Relaxed structures: P-3m1 Ta2C(0001) on R-3m Sb(0001)

13 cells of Ta2C(0001) on 7 of Sb(0001), with [2-750] along [41-50]; the film is strained by +2.4% and +2.4% in the plane and −1.4% along its normal. The learned potential PET-MAD placed the film on the substrate, for up to three pairs of terminations. DFT then relaxed up to 6 Å on each side of the interface, with the rest of the substrate held and the rest of the film rigid, and the same atoms of each slab alone.

The interface (39 C, 56 Sb and 78 Ta atoms), relaxed in r2SCAN+rVV10:
173
Lattice="-2.1648 11.2488 0 -8.6593 -7.4992 0 0 0 40.32" pbc="T T F"
Sb -8.659 -7.494 6.523
Sb -6.494 -3.744 6.523
Sb -8.659 0.005 6.523
Sb -4.329 0.005 6.523
Sb -6.494 3.755 6.523
Sb -2.164 3.755 6.523
Sb -4.329 7.504 6.523
Sb -8.656 -2.495 8.025
Sb -4.327 -2.495 8.025
Sb -6.492 1.255 8.025
Sb -2.162 1.255 8.025
Sb -8.656 5.004 8.025
Sb -4.327 5.004 8.025
Sb -2.162 8.754 8.025
Sb -8.654 -4.996 10.344
Sb -6.49 -1.246 10.344
Sb -2.16 -1.246 10.344
Sb -8.654 2.503 10.344
Sb -4.325 2.503 10.344
Sb -6.49 6.253 10.344
Sb -2.16 6.253 10.344
Sb -6.495 -3.75 11.834
Sb -8.659 0 11.834
Sb -4.33 0 11.834
Sb 0 0 11.834
Sb -6.495 3.75 11.834
Sb -2.165 3.75 11.834
Sb -4.33 7.499 11.834
Sb -8.659 -2.5 14.096
Sb -4.33 -2.5 14.096
Sb -6.495 1.25 14.096
Sb -2.165 1.25 14.096
Sb -8.659 5 14.096
Sb -4.33 5 14.096
Sb -2.165 8.749 14.096
Sb -6.465 -1.246 15.588
Sb -2.182 -1.235 15.592
Sb -4.338 2.463 15.597
Sb -8.705 2.562 15.75
Sb -2.172 6.237 15.667
Sb -8.567 -4.993 15.754
Sb -6.536 6.153 15.76
Sb -8.618 -7.457 17.58
Sb -6.451 -3.808 17.603
Sb -4.327 0.003 17.631
Sb -6.559 3.722 17.594
Sb -8.616 -0.164 17.853
Sb -2.284 3.761 17.863
Sb -4.2 7.585 17.868
Sb -8.652 4.986 19.144
Sb -8.762 -2.622 19.403
Sb -4.332 5.124 19.394
Sb -1.996 8.681 19.396
Sb -4.098 -2.301 19.522
Sb -6.421 0.884 19.525
Sb -2.391 1.276 19.498
Ta -9.128 -0.522 21.675
Ta -2.282 4.392 21.67
Ta -3.608 7.248 21.677
Ta -4.65 -3.738 21.814
Ta -7.761 -3.437 21.817
Ta -2.752 -1.095 21.782
Ta -5.96 -0.848 21.781
Ta -0.91 1.484 21.813
Ta -4.142 1.805 21.781
Ta -7.299 2.12 21.824
Ta -10.438 2.383 21.828
Ta -5.476 4.657 21.823
Ta -8.615 4.959 21.848
C -9.281 -2.348 22.944
C -4.285 -0.049 22.95
C -3.778 5.429 22.948
C -7.946 -5.237 23.042
C -6.109 -2.652 23.011
C -1.119 -0.326 23.014
C -7.449 0.248 22.959
C -2.45 2.545 22.954
C -5.624 2.831 23.014
C -8.787 3.13 23.045
C -6.95 5.714 23.042
C -1.96 8.023 22.953
C -5.122 8.311 22.956
Ta -6.283 -4.468 24.241
Ta -4.45 -1.875 24.202
Ta -7.623 -1.58 24.189
Ta -2.625 0.717 24.202
Ta -5.779 1.002 24.204
Ta -8.952 1.273 24.201
Ta -0.806 3.329 24.197
Ta -3.939 3.603 24.191
Ta -7.112 3.888 24.242
Ta -10.285 4.181 24.241
Ta -2.12 6.198 24.162
Ta -5.263 6.492 24.198
Ta -3.459 9.07 24.193
Ta -4.617 -3.698 26.637
Ta -7.781 -3.409 26.637
Ta -2.785 -1.102 26.637
Ta -5.949 -0.814 26.637
Ta -9.113 -0.525 26.637
Ta -0.953 1.494 26.637
Ta -4.117 1.782 26.637
Ta -7.281 2.071 26.637
Ta -10.445 2.359 26.637
Ta -2.285 4.378 26.637
Ta -5.449 4.667 26.637
Ta -8.613 4.955 26.637
Ta -3.618 7.262 26.637
C -7.947 -5.236 27.858
C -6.115 -2.64 27.858
C -9.279 -2.352 27.858
C -1.12 -0.333 27.858
C -4.284 -0.044 27.858
C -7.448 0.244 27.858
C -2.452 2.551 27.858
C -5.616 2.84 27.858
C -8.78 3.128 27.858
C -3.784 5.436 27.858
C -6.948 5.724 27.858
C -1.952 8.032 27.858
C -5.116 8.32 27.858
Ta -6.282 -4.467 29.079
Ta -4.45 -1.871 29.079
Ta -7.614 -1.583 29.079
Ta -2.618 0.725 29.079
Ta -5.782 1.013 29.079
Ta -8.946 1.302 29.079
Ta -0.786 3.321 29.079
Ta -3.95 3.609 29.079
Ta -7.114 3.898 29.079
Ta -10.278 4.186 29.079
Ta -2.119 6.205 29.079
Ta -5.282 6.494 29.079
Ta -3.451 9.089 29.079
Ta -4.612 -3.695 31.495
Ta -7.775 -3.406 31.495
Ta -2.78 -1.099 31.495
Ta -5.944 -0.81 31.495
Ta -9.108 -0.522 31.495
Ta -0.948 1.497 31.495
Ta -4.112 1.786 31.495
Ta -7.276 2.074 31.495
Ta -10.44 2.363 31.495
Ta -2.28 4.382 31.495
Ta -5.444 4.67 31.495
Ta -8.608 4.958 31.495
Ta -3.612 7.266 31.495
C -7.943 -5.233 32.689
C -6.111 -2.637 32.689
C -9.275 -2.348 32.689
C -1.115 -0.329 32.689
C -4.279 -0.041 32.689
C -7.443 0.247 32.689
C -2.448 2.555 32.689
C -5.612 2.843 32.689
C -8.776 3.132 32.689
C -3.78 5.439 32.689
C -6.944 5.728 32.689
C -1.948 8.035 32.689
C -5.112 8.323 32.689
Ta -6.281 -4.464 33.904
Ta -4.449 -1.868 33.904
Ta -7.613 -1.579 33.904
Ta -2.617 0.728 33.904
Ta -5.781 1.016 33.904
Ta -8.945 1.305 33.904
Ta -0.785 3.324 33.904
Ta -3.949 3.612 33.904
Ta -7.113 3.901 33.904
Ta -10.277 4.189 33.904
Ta -2.118 6.208 33.904
Ta -5.281 6.497 33.904
Ta -3.45 9.092 33.904

The slab of R-3m Sb(0001) alone (56 Sb atoms), relaxed in r2SCAN+rVV10:
56
Lattice="-2.1648 11.2488 0 -8.6593 -7.4992 0 0 0 25.92" pbc="T T F"
Sb -8.659 -7.494 6.513
Sb -6.494 -3.744 6.513
Sb -8.659 0.005 6.513
Sb -4.329 0.005 6.513
Sb -6.494 3.755 6.513
Sb -2.164 3.755 6.513
Sb -4.329 7.504 6.513
Sb -8.656 -2.495 8.014
Sb -4.327 -2.495 8.014
Sb -6.492 1.255 8.014
Sb -2.162 1.255 8.014
Sb -8.656 5.004 8.014
Sb -4.327 5.004 8.014
Sb -2.162 8.754 8.014
Sb -8.654 -4.996 10.334
Sb -6.49 -1.246 10.334
Sb -2.16 -1.246 10.334
Sb -8.654 2.503 10.334
Sb -4.325 2.503 10.334
Sb -6.49 6.253 10.334
Sb -2.16 6.253 10.334
Sb -6.495 -3.75 11.824
Sb -8.659 0 11.824
Sb -4.33 0 11.824
Sb 0 0 11.824
Sb -6.495 3.75 11.824
Sb -2.165 3.75 11.824
Sb -4.33 7.499 11.824
Sb -8.659 -2.5 14.086
Sb -4.33 -2.5 14.086
Sb -6.495 1.25 14.086
Sb -2.165 1.25 14.086
Sb -8.659 5 14.086
Sb -4.33 5 14.086
Sb -2.165 8.749 14.086
Sb -8.66 -5.001 15.591
Sb -6.495 -1.251 15.591
Sb -2.166 -1.251 15.591
Sb -8.66 2.498 15.591
Sb -4.331 2.498 15.591
Sb -6.495 6.248 15.591
Sb -2.166 6.248 15.591
Sb -6.487 -3.755 17.896
Sb -8.652 -0.006 17.896
Sb -4.323 -0.005 17.896
Sb -10.816 3.745 17.897
Sb -6.487 3.745 17.896
Sb -2.158 3.745 17.896
Sb -4.321 7.494 17.896
Sb -8.652 -2.506 19.414
Sb -4.322 -2.505 19.413
Sb -6.488 1.245 19.414
Sb -2.158 1.245 19.414
Sb -8.652 4.994 19.416
Sb -4.323 4.994 19.415
Sb -2.157 8.744 19.415

The strained slab of P-3m1 Ta2C(0001) alone (39 C and 78 Ta atoms), relaxed in r2SCAN+rVV10:
117
Lattice="-2.1648 11.2488 0 -8.6593 -7.4992 0 0 0 25.6" pbc="T T F"
Ta -4.585 -3.713 6.733
Ta -7.749 -3.424 6.733
Ta -2.753 -1.117 6.733
Ta -5.918 -0.828 6.733
Ta -9.081 -0.54 6.733
Ta -0.922 1.479 6.733
Ta -4.086 1.767 6.733
Ta -7.25 2.056 6.733
Ta -10.414 2.344 6.733
Ta -2.254 4.363 6.733
Ta -5.418 4.652 6.733
Ta -8.582 4.94 6.733
Ta -3.586 7.248 6.733
C -7.914 -5.258 7.913
C -6.083 -2.662 7.913
C -9.247 -2.373 7.913
C -1.087 -0.354 7.913
C -4.251 -0.066 7.913
C -7.415 0.223 7.913
C -2.419 2.53 7.913
C -5.583 2.819 7.913
C -8.747 3.107 7.913
C -3.751 5.414 7.913
C -6.915 5.703 7.913
C -1.92 8.01 7.913
C -5.083 8.299 7.913
Ta -6.247 -4.494 9.14
Ta -4.416 -1.898 9.14
Ta -7.58 -1.609 9.14
Ta -2.584 0.698 9.14
Ta -5.748 0.987 9.14
Ta -8.912 1.275 9.14
Ta -0.752 3.294 9.14
Ta -3.916 3.583 9.14
Ta -7.08 3.871 9.14
Ta -10.244 4.159 9.14
Ta -2.084 6.178 9.14
Ta -5.248 6.467 9.14
Ta -3.416 9.063 9.14
Ta -4.587 -3.717 11.58
Ta -7.751 -3.428 11.58
Ta -2.755 -1.121 11.58
Ta -5.919 -0.832 11.58
Ta -9.083 -0.544 11.58
Ta -0.923 1.475 11.58
Ta -4.087 1.764 11.58
Ta -7.251 2.052 11.58
Ta -10.415 2.34 11.58
Ta -2.255 4.359 11.58
Ta -5.419 4.648 11.58
Ta -8.583 4.936 11.58
Ta -3.587 7.244 11.58
C -7.917 -5.255 12.8
C -6.085 -2.659 12.8
C -9.249 -2.371 12.8
C -1.09 -0.352 12.8
C -4.254 -0.063 12.8
C -7.418 0.225 12.8
C -2.422 2.533 12.8
C -5.586 2.821 12.8
C -8.75 3.11 12.8
C -3.754 5.417 12.8
C -6.918 5.705 12.8
C -1.922 8.013 12.8
C -5.086 8.301 12.8
Ta -6.252 -4.486 14.021
Ta -4.42 -1.89 14.021
Ta -7.584 -1.601 14.021
Ta -2.588 0.706 14.021
Ta -5.752 0.995 14.021
Ta -8.916 1.283 14.021
Ta -0.756 3.302 14.021
Ta -3.92 3.59 14.021
Ta -7.084 3.879 14.021
Ta -10.248 4.167 14.021
Ta -2.088 6.186 14.021
Ta -5.252 6.475 14.021
Ta -3.421 9.071 14.021
Ta -4.582 -3.713 16.438
Ta -7.745 -3.425 16.438
Ta -2.75 -1.118 16.438
Ta -5.914 -0.829 16.438
Ta -9.078 -0.541 16.438
Ta -0.918 1.478 16.438
Ta -4.082 1.767 16.438
Ta -7.246 2.055 16.438
Ta -10.41 2.344 16.438
Ta -2.25 4.363 16.438
Ta -5.414 4.651 16.438
Ta -8.578 4.94 16.438
Ta -3.582 7.247 16.438
C -7.913 -5.252 17.631
C -6.081 -2.656 17.631
C -9.245 -2.367 17.631
C -1.085 -0.348 17.631
C -4.249 -0.06 17.631
C -7.413 0.229 17.631
C -2.418 2.536 17.631
C -5.582 2.824 17.631
C -8.746 3.113 17.631
C -3.75 5.42 17.631
C -6.914 5.709 17.631
C -1.918 8.016 17.631
C -5.082 8.305 17.631
Ta -6.251 -4.483 18.847
Ta -4.419 -1.887 18.847
Ta -7.583 -1.598 18.847
Ta -2.587 0.709 18.847
Ta -5.751 0.998 18.847
Ta -8.915 1.286 18.847
Ta -0.755 3.305 18.847
Ta -3.919 3.593 18.847
Ta -7.083 3.882 18.847
Ta -10.247 4.17 18.847
Ta -2.087 6.189 18.847
Ta -5.251 6.478 18.847
Ta -3.42 9.074 18.847
